Relaxed surfaces of MgHg2ZnTe4 (I-4)

Miller indices refer to the conventional cell with roughly a = 6.4 Å, c = 12.8 Å. A slab's termination, or an adsorbate's site, needn't be the most stable one. Unless it was free, the lattice is the bulk crystal's, which may come from another functional.

A (001) slab (4 Hg, 2 Mg, 8 Te and 2 Zn atoms), relaxed in r2SCAN+rVV10 with the first 6 atoms held:
16
Lattice="6.3798 0 0 0 6.3798 0 0 0 27.121" pbc="T T F"
Te 4.848 1.701 12.013
Te 1.532 4.679 12.013
Hg 3.19 0 13.561
Zn 0 3.19 13.561
Te 1.489 1.658 15.108
Te 4.891 4.722 15.108
Hg 0 3.19 8.497
Te 1.88 1.347 8.627
Te 4.5 5.033 8.627
Hg 0 0 10.344
Mg 3.19 3.19 10.33
Mg 0 0 16.787
Hg 3.19 3.19 16.771
Zn 3.19 0 18.495
Te 4.94 1.709 18.504
Te 1.44 4.671 18.504

A (001) slab (4 Hg, 2 Mg, 8 Te and 2 Zn atoms), relaxed in r2SCAN+rVV10 with the first 8 atoms held:
16
Lattice="6.3798 0 0 0 6.3798 0 0 0 25.5736" pbc="T T F"
Hg 0 0 10.36
Mg 3.19 3.19 10.36
Te 4.848 1.701 12.013
Te 1.532 4.679 12.013
Hg 3.19 0 13.561
Zn 0 3.19 13.561
Te 1.489 1.658 15.108
Te 4.891 4.722 15.108
Hg 0 3.19 5.384
Zn 3.19 0 8.611
Te 1.483 1.753 8.631
Te 4.897 4.627 8.631
Mg 0 0 16.793
Hg 3.19 3.19 16.78
Te 4.175 0.99 18.394
Te 2.205 5.39 18.394

A (110) slab (6 Hg, 3 Mg, 12 Te and 3 Zn atoms), relaxed in r2SCAN+rVV10 with the first 8 atoms held:
24
Lattice="7.8306 0 0 -2.6327 7.3747 0 0 0 25.7481" pbc="T T F"
Te 5.267 4.604 11.671
Mg 0 0 11.791
Hg 2.599 3.687 11.791
Te 2.633 0.867 11.91
Zn 3.915 0 14.046
Te 6.411 0.855 14.016
Hg -1.316 3.687 14.046
Te 1.317 4.737 14.077
Te 2.744 0.844 6.945
Te 5.389 4.449 7.187
Mg 2.951 3.411 7.855
Hg -2.267 7.125 7.855
Hg 3.793 0.093 9.422
Zn 6.472 3.714 9.453
Te 1.15 4.594 9.532
Te 6.493 1.057 9.604
Te 2.618 0.948 16.131
Hg 7.75 0.099 16.421
Mg 2.535 3.719 16.401
Te 5.18 4.61 16.379
Zn -0.978 3.453 17.958
Hg 1.666 7.09 17.994
Te 6.616 1.015 18.81
Te 1.263 4.458 18.758

A (102) slab (10 Hg, 5 Mg, 20 Te and 5 Zn atoms), relaxed in r2SCAN+rVV10 with the first 8 atoms held:
40
Lattice="6.3798 0 0 0 18.0742 0 0 0 23.5511" pbc="T T F"
Te 1.658 6.845 11.679
Hg 0 0.029 11.791
Hg 0 4.548 11.791
Mg 0 9.066 11.791
Te 1.489 11.407 11.784
Zn 0 13.585 11.791
Te 1.532 15.732 11.829
Te 1.701 2.281 11.873
Te 1.715 11.346 6.929
Te 1.66 15.956 7.015
Te 1.66 2.128 7.101
Te 1.875 6.786 7.167
Mg 0.454 13.623 7.782
Hg 0.484 4.507 7.869
Hg 0.434 9.049 7.851
Zn 0.442 18.069 7.868
Mg 3.139 2.268 9.443
Hg 3.045 11.336 9.383
Hg 3.089 15.8 9.421
Te 4.798 0.029 9.458
Te 4.648 4.611 9.544
Zn 3.159 6.804 9.453
Te 4.665 8.986 9.599
Te 4.834 13.558 9.638
Te 4.792 13.615 13.914
Te 4.628 0.118 14.02
Zn 3.134 2.311 14.131
Te 4.684 4.467 14.062
Te 4.838 9.056 14.089
Hg 3.064 6.811 14.173
Hg 3.106 11.335 14.161
Mg 3.124 15.843 14.159
Hg 0.456 0.053 15.704
Mg 0.45 4.586 15.744
Zn 0.429 9.079 15.742
Hg 0.48 13.54 15.762
Te 1.86 2.343 16.412
Te 1.61 6.931 16.558
Te 1.675 11.182 16.57
Te 1.755 15.848 16.576
